Relaxed surfaces of Zr4AsN3 (P63/mmc)

Miller indices refer to the conventional cell with roughly a = 3.3 Å, c = 23.2 Å. A slab's termination, or an adsorbate's site, needn't be the most stable one. Unless it was free, the lattice is the bulk crystal's, which may come from another functional.

A (0001) slab with As beyond the crystal's formula (3 As, 6 N and 8 Zr atoms), relaxed in r2SCAN:
17
Lattice="3.3321 0 0 -1.666 2.8857 0 0 0 38.0559" pbc="T T F"
As 0 1.924 7.323
Zr 0 0 9.433
N 1.666 0.962 10.667
Zr 0 1.924 11.941
N 0 0 13.262
Zr 1.666 0.962 14.604
N 0 1.924 15.834
Zr 0 0 17.098
As 1.666 0.962 19.028
Zr 0 0 20.958
N 0 1.924 22.222
Zr 1.666 0.962 23.452
N 0 0 24.794
Zr 0 1.924 26.115
N 1.666 0.962 27.389
Zr 0 0 28.623
As 0 1.924 30.733

A (0001) slab with As3N3Zr2 beyond the crystal's formula (8 As, 18 N and 22 Zr atoms), relaxed in r2SCAN:
48
Lattice="3.3321 0 0 0 5.7713 0 0 0 49.5838" pbc="T T F"
As 0 0.205 6.743
As 1.666 1.657 7.637
Zr 0 0.22 9.507
N 1.666 4.966 10.647
N 0 1.842 10.887
Zr 0 3.843 11.79
Zr 1.666 1.04 12.041
N 1.666 2.933 13.237
N 0 5.736 13.268
Zr 0 1.943 14.628
Zr 1.666 4.793 14.584
N 1.666 0.957 15.841
N 0 3.865 15.84
Zr 0 0.001 17.11
Zr 1.666 2.884 17.106
As 0 1.925 19.028
As 1.666 4.809 19.027
Zr 0 0.001 20.952
Zr 1.666 2.884 20.953
N 1.666 0.959 22.226
N 0 3.85 22.225
Zr 0 1.924 23.445
Zr 1.666 4.809 23.448
N 0 0 24.792
N 1.666 2.886 24.792
Zr 1.666 0.962 26.135
Zr 0 3.847 26.139
N 0 1.922 27.359
N 1.666 4.812 27.358
Zr 1.666 2.887 28.631
Zr 0 5.77 28.632
As 1.666 0.962 30.557
As 0 3.847 30.556
Zr 1.666 2.887 32.478
Zr 0 5.77 32.474
N 0 1.907 33.744
N 1.666 4.814 33.743
Zr 1.666 0.979 35
Zr 0 3.828 34.956
N 0 0.035 36.316
N 1.666 2.838 36.347
Zr 1.666 4.731 37.543
Zr 0 1.928 37.794
N 0 3.929 38.697
N 1.666 0.805 38.937
Zr 0 5.551 40.077
As 1.666 4.115 41.947
As 0 5.567 42.841

A (0001) slab (4 As, 12 N and 16 Zr atoms), relaxed in r2SCAN:
32
Lattice="3.3321 0 0 0 5.7713 0 0 0 38.0559" pbc="T T F"
As 1.666 4.699 7.442
Zr 0 0.044 9.39
Zr 1.666 2.921 9.423
N 1.666 0.927 10.688
N 0 3.902 10.672
Zr 0 1.927 11.918
Zr 1.666 4.82 11.936
N 0 0.008 13.262
N 1.666 2.88 13.259
Zr 1.666 0.966 14.61
Zr 0 3.843 14.609
N 0 1.921 15.835
N 1.666 4.812 15.832
Zr 1.666 2.885 17.103
Zr 0 5.768 17.106
As 1.666 0.961 19.027
As 0 3.847 19.029
Zr 1.666 2.883 20.95
Zr 0 5.77 20.953
N 0 1.926 22.224
N 1.666 4.807 22.221
Zr 1.666 0.957 23.447
Zr 0 3.852 23.446
N 1.666 2.894 24.794
N 0 5.766 24.796
Zr 0 1.934 26.12
Zr 1.666 4.813 26.138
N 1.666 1.016 27.383
N 0 3.813 27.368
Zr 0 0.035 28.633
Zr 1.666 2.929 28.666
As 0 1.814 30.614

A (0001) slab with N3Zr4 beyond the crystal's formula (2 As, 9 N and 12 Zr atoms), relaxed in r2SCAN:
23
Lattice="3.3321 0 0 -1.666 2.8857 0 0 0 45.7275" pbc="T T F"
Zr 0 0 7.503
N 0 1.924 8.757
Zr 1.666 0.962 9.989
N 0 0 11.336
Zr 0 1.924 12.681
N 1.666 0.962 13.896
Zr 0 0 15.174
As 0 1.924 17.099
Zr 0 0 19.024
N 1.666 0.962 20.297
Zr 0 1.924 21.519
N 0 0 22.864
Zr 1.666 0.962 24.209
N 0 1.924 25.43
Zr 0 0 26.703
As 1.666 0.962 28.629
Zr 0 0 30.553
N 0 1.924 31.831
Zr 1.666 0.962 33.046
N 0 0 34.391
Zr 0 1.924 35.739
N 1.666 0.962 36.971
Zr 0 0 38.224
